Relaxed surfaces of Ba5Ge3O (P4/ncc)

Miller indices refer to the conventional cell with roughly a = 8.4 Å, c = 16.0 Å. A slab's termination, or an adsorbate's site, needn't be the most stable one. Unless it was free, the lattice is the bulk crystal's, which may come from another functional.

A (100) slab (40 Ba, 24 Ge and 8 O atoms, net moment 12 μB), relaxed in r2SCAN+rVV10:
72
Lattice="8.4756 0 0 0 16.5489 0 0 0 31.5039" pbc="T T F"
Ba 3.639 1.376 7.98
Ba 0.599 9.65 7.98
Ba 3.83 6.961 8.15
Ba 0.408 15.235 8.15
Ge 1.608 4.109 8.6
Ge 2.629 12.384 8.6
O 2.104 8.262 9.252
O 2.134 16.537 9.252
Ba 6.72 3.642 9.412
Ba 5.993 11.916 9.412
Ge 6.373 0.333 9.567
Ge 6.34 8.607 9.567
Ge 3.401 4.162 10.191
Ge 0.837 12.437 10.191
Ba 0.654 6.65 10.627
Ba 3.584 14.924 10.627
Ba 0.985 1.579 10.935
Ba 3.253 9.853 10.935
Ba 5.136 6.713 12.202
Ba 7.577 14.988 12.202
Ba 4.933 1.556 12.393
Ba 7.78 9.83 12.393
Ge 7.37 4.126 12.756
Ge 5.344 12.4 12.756
Ba 2.215 4.59 13.613
Ge 2.111 7.987 13.561
Ba 2.023 12.864 13.613
Ge 2.127 16.261 13.561
O 6.357 8.27 13.766
O 6.357 16.545 13.766
Ge 5.642 4.127 14.499
Ge 7.072 12.401 14.499
Ba 7.915 1.534 14.964
Ba 4.798 9.808 14.964
Ba 7.721 6.728 15.17
Ba 4.992 15.003 15.17
Ba 3.484 1.546 16.334
Ba 0.754 9.821 16.334
Ba 3.677 6.741 16.54
Ba 0.561 15.015 16.54
Ge 1.404 4.148 17.005
Ge 2.834 12.422 17.005
O 2.119 0.004 17.738
O 2.119 8.279 17.738
Ge 6.349 0.287 17.943
Ba 6.452 3.685 17.891
Ge 6.365 8.562 17.943
Ba 6.261 11.959 17.891
Ge 3.132 4.149 18.747
Ge 1.106 12.423 18.747
Ba 0.696 6.719 19.111
Ba 3.542 14.993 19.111
Ba 0.898 1.561 19.302
Ba 3.34 9.836 19.302
Ba 5.222 6.695 20.569
Ba 7.491 14.97 20.569
Ba 4.892 1.625 20.877
Ba 7.822 9.899 20.877
Ge 7.639 4.112 21.313
Ge 5.074 12.387 21.313
Ge 2.136 7.941 21.937
Ge 2.102 16.216 21.937
Ba 2.482 4.633 22.092
Ba 1.756 12.907 22.092
O 6.341 0.012 22.252
O 6.372 8.286 22.252
Ge 5.846 4.165 22.904
Ge 6.867 12.44 22.904
Ba 8.068 1.314 23.354
Ba 4.646 9.588 23.354
Ba 7.877 6.899 23.524
Ba 4.836 15.173 23.524

A (101) slab (40 Ba, 24 Ge and 8 O atoms, net moment 5.7 μB), relaxed in r2SCAN+rVV10:
72
Lattice="8.4756 0 0 0 18.5931 0 0 0 32.4143" pbc="T T F"
Ba 4.386 5.905 8.656
Ge 6.747 1.479 8.976
Ba 1.411 2.905 9.047
Ba 0.079 16.994 9.195
Ge 4.771 2.587 9.26
Ba 7.72 8.161 9.974
Ba 3.745 17.84 10.03
O 6.006 6.453 10.337
O 2.061 15.915 10.339
Ge 1.74 5.967 10.49
Ba 3.512 13.965 10.673
Ge 6.239 15.954 11.031
Ba 7.234 4.342 11.151
Ge 1.313 1.014 11.656
Ge 5.446 10.455 11.656
Ba 7.544 13.101 12.316
Ba 6.495 0.422 12.423
Ba 4.633 7.234 12.402
Ba 3.434 3.602 12.484
Ba 2.168 10.348 12.687
Ba 0.962 16.347 12.741
Ge 7.252 9.618 13.023
Ge 3.072 0.313 13.305
Ba 0.709 6.437 13.718
Ge 2.181 13.418 14.014
Ba 4.892 15.681 14.03
O 2.037 4.425 14.383
Ge 6.266 4.681 14.353
O 6.445 13.656 14.442
Ba 0.625 2.434 14.789
Ba 5.076 11.649 14.97
Ge 2.94 8.532 15.344
Ge 7.312 17.798 15.52
Ba 6.291 7.69 15.917
Ba 5.098 1.827 16.061
Ba 0.573 11.06 16.152
Ba 7.902 14.535 16.263
Ba 3.377 5.176 16.353
Ba 2.185 17.905 16.497
Ge 1.163 7.797 16.894
Ge 5.535 17.063 17.07
Ba 3.4 13.947 17.444
Ba 7.851 4.569 17.625
O 6.438 2.577 18.032
O 2.031 11.94 17.972
Ge 2.21 2.322 18.061
Ba 3.583 9.914 18.385
Ge 6.295 12.177 18.401
Ba 7.767 0.565 18.696
Ge 5.403 6.689 19.109
Ge 1.224 15.977 19.391
Ba 7.513 9.248 19.673
Ba 6.307 15.247 19.728
Ba 5.042 3.4 19.93
Ba 1.98 6.58 19.991
Ba 3.842 18.361 20.012
Ba 0.932 12.495 20.098
Ge 7.162 5.989 20.759
Ge 3.029 15.141 20.758
Ba 1.242 2.661 21.264
Ge 2.237 9.641 21.383
Ba 4.964 11.63 21.742
Ge 6.735 1.036 21.924
O 2.47 0.549 22.077
O 6.414 9.68 22.075
Ba 4.731 7.755 22.384
Ba 0.756 17.435 22.44
Ge 3.705 4.415 23.154
Ba 8.397 8.601 23.219
Ba 7.064 4.098 23.367
Ge 1.728 5.523 23.439
Ba 4.09 1.097 23.758

A (112) slab (60 Ba, 36 Ge and 12 O atoms, net moment 11 μB), relaxed in r2SCAN+rVV10:
108
Lattice="11.9862 0 0 0 20.4337 0 0 0 30.3612" pbc="T T F"
O 8.89 6.602 8.292
O 9.09 16.819 8.292
Ba 0.022 1.947 8.426
Ba 5.972 12.164 8.426
Ba 8.559 4.297 8.547
Ba 9.42 14.514 8.547
Ba 10.922 7.76 8.832
Ba 6.898 7.89 8.768
Ba 7.057 17.977 8.832
Ba 11.081 18.107 8.768
Ge 9.208 0.51 9.393
Ge 8.771 10.727 9.393
Ge 0.051 4.696 10.147
Ge 5.942 14.913 10.147
Ge 4.135 10.025 10.203
Ge 1.858 20.242 10.203
Ba 3.306 3.082 10.269
Ba 2.687 13.299 10.269
Ge 1.764 9.94 10.413
Ge 4.229 20.156 10.413
Ge 5.977 5.238 10.606
Ba 2.868 6.779 10.623
Ge 0.016 15.454 10.606
Ba 3.125 16.996 10.623
Ge 8.986 9.278 11.308
Ge 8.994 19.494 11.308
Ba 7.025 1.966 11.665
Ba 10.954 12.183 11.665
Ba 10.96 1.863 12.035
Ba 9.123 5.595 12.012
Ba 7.019 12.08 12.035
Ba 8.857 15.812 12.012
Ba 5.996 8.033 12.624
Ba 11.983 18.25 12.624
O 3.052 3.181 12.69
O 8.962 3.163 12.719
O 2.941 13.397 12.69
O 9.018 13.38 12.719
Ba 11.954 8.617 13.082
Ba 6.025 18.834 13.082
Ba 2.886 0.78 13.447
Ba 3.107 10.997 13.447
Ba 1.073 4.504 13.542
Ba 4.92 14.721 13.542
Ba 4.993 4.369 13.802
Ba 1 14.586 13.802
Ge 2.98 7.264 14.168
Ge 3.013 17.481 14.168
Ge 5.981 1.224 15.031
Ge 0.012 11.441 15.031
Ba 8.843 9.787 15.147
Ba 9.137 20.004 15.147
Ba 8.843 3.286 15.214
Ge 7.765 6.536 15.181
Ge 10.204 6.536 15.181
Ba 9.137 13.503 15.214
Ge 7.775 16.753 15.181
Ge 10.215 16.753 15.181
Ge 0.012 1.632 15.33
Ge 5.981 11.849 15.33
Ge 2.98 5.808 16.193
Ge 3.013 16.025 16.193
Ba 4.993 8.704 16.559
Ba 1 18.921 16.559
Ba 1.073 8.569 16.819
Ba 4.92 18.786 16.819
Ba 3.107 2.076 16.914
Ba 2.886 12.293 16.914
Ba 11.954 4.456 17.279
Ba 6.025 14.673 17.279
O 8.962 9.91 17.642
O 9.018 20.127 17.642
Ba 5.996 5.04 17.738
O 3.052 9.892 17.671
Ba 11.983 15.257 17.738
O 2.941 20.109 17.671
Ba 7.019 0.993 18.326
Ba 9.123 7.478 18.35
Ba 10.96 11.21 18.326
Ba 8.857 17.695 18.35
Ba 10.954 0.89 18.696
Ba 7.025 11.106 18.696
Ge 8.986 3.795 19.054
Ge 8.994 14.012 19.054
Ba 2.868 6.294 19.738
Ba 3.125 16.51 19.738
Ge 5.977 7.835 19.755
Ge 0.016 18.052 19.755
Ge 1.764 3.133 19.949
Ge 4.229 13.35 19.949
Ba 3.306 9.991 20.092
Ba 2.687 20.208 20.092
Ge 4.135 3.048 20.159
Ge 0.051 8.377 20.214
Ge 1.858 13.265 20.159
Ge 5.942 18.594 20.214
Ge 8.771 2.346 20.968
Ge 9.208 12.563 20.968
Ba 10.922 5.313 21.529
Ba 7.057 15.53 21.529
Ba 6.898 5.183 21.593
Ba 11.081 15.4 21.593
Ba 8.559 8.776 21.814
Ba 9.42 18.993 21.814
Ba 5.972 0.909 21.935
Ba 0.022 11.126 21.935
O 8.89 6.471 22.069
O 9.09 16.688 22.069

A (102) slab (40 Ba, 24 Ge and 8 O atoms, net moment 2.7 μB), relaxed in r2SCAN+rVV10 with the first 36 atoms held:
72
Lattice="8.4756 0 0 0 23.6898 0 0 0 28.704" pbc="T T F"
Ba 0.814 7.016 12.056
Ba 3.424 18.861 12.056
Ge 1.261 10.516 12.273
Ge 2.977 22.361 12.273
Ba 6.357 9.608 12.571
Ba 6.357 21.453 12.571
Ge 2.119 3.794 12.681
Ge 2.119 15.638 12.681
Ba 5.052 1.836 12.817
Ba 7.662 13.681 12.817
O 6.357 3.98 12.872
O 6.357 15.825 12.872
Ba 4.861 5.987 13.06
Ba 7.852 17.832 13.06
Ge 2.977 9.288 13.471
Ge 1.261 21.133 13.471
Ba 0.624 0.807 13.821
Ba 3.614 12.652 13.821
Ba 7.852 4.12 14.883
Ba 4.861 15.965 14.883
Ge 7.214 7.484 15.233
Ge 5.499 19.328 15.233
Ba 0.624 10.785 15.644
Ba 3.614 22.63 15.644
O 2.119 0.947 15.832
O 2.119 12.792 15.832
Ba 3.424 3.091 15.888
Ba 0.814 14.936 15.888
Ge 6.357 1.134 16.023
Ge 6.357 12.979 16.023
Ba 2.119 7.164 16.133
Ba 2.119 19.008 16.133
Ge 5.499 6.256 16.431
Ge 7.214 18.101 16.431
Ba 5.052 9.756 16.648
Ba 7.662 21.601 16.648
Ba 8.41 8.972 9.006
Ba 4.303 20.817 9.006
Ba 3.312 5.544 9.35
Ba 0.926 17.389 9.35
Ge 5.406 0.65 9.53
Ge 7.307 12.495 9.53
O 1.912 7.485 9.675
O 2.325 19.33 9.675
Ba 3.659 9.309 10.029
Ba 0.579 21.153 10.029
Ge 6.13 7.114 10.231
Ge 6.584 18.959 10.231
Ba 2.249 1.287 10.395
Ba 1.988 13.132 10.395
Ge 7.451 0.473 10.595
Ge 5.262 12.318 10.595
Ba 7.404 3.927 10.682
Ba 5.31 15.772 10.682
Ba 1.072 1 18.022
Ba 3.166 12.845 18.022
Ge 1.024 4.454 18.109
Ge 3.213 16.299 18.109
Ba 6.226 3.64 18.309
Ba 6.487 15.485 18.309
Ge 1.892 9.658 18.473
Ge 2.346 21.503 18.473
Ba 7.897 7.463 18.675
Ba 4.817 19.308 18.675
O 6.15 9.287 19.029
O 6.563 21.132 19.029
Ge 3.07 4.277 19.175
Ge 1.168 16.122 19.175
Ba 7.55 11.228 19.354
Ba 5.164 23.073 19.354
Ba 4.172 7.8 19.698
Ba 0.065 19.645 19.698
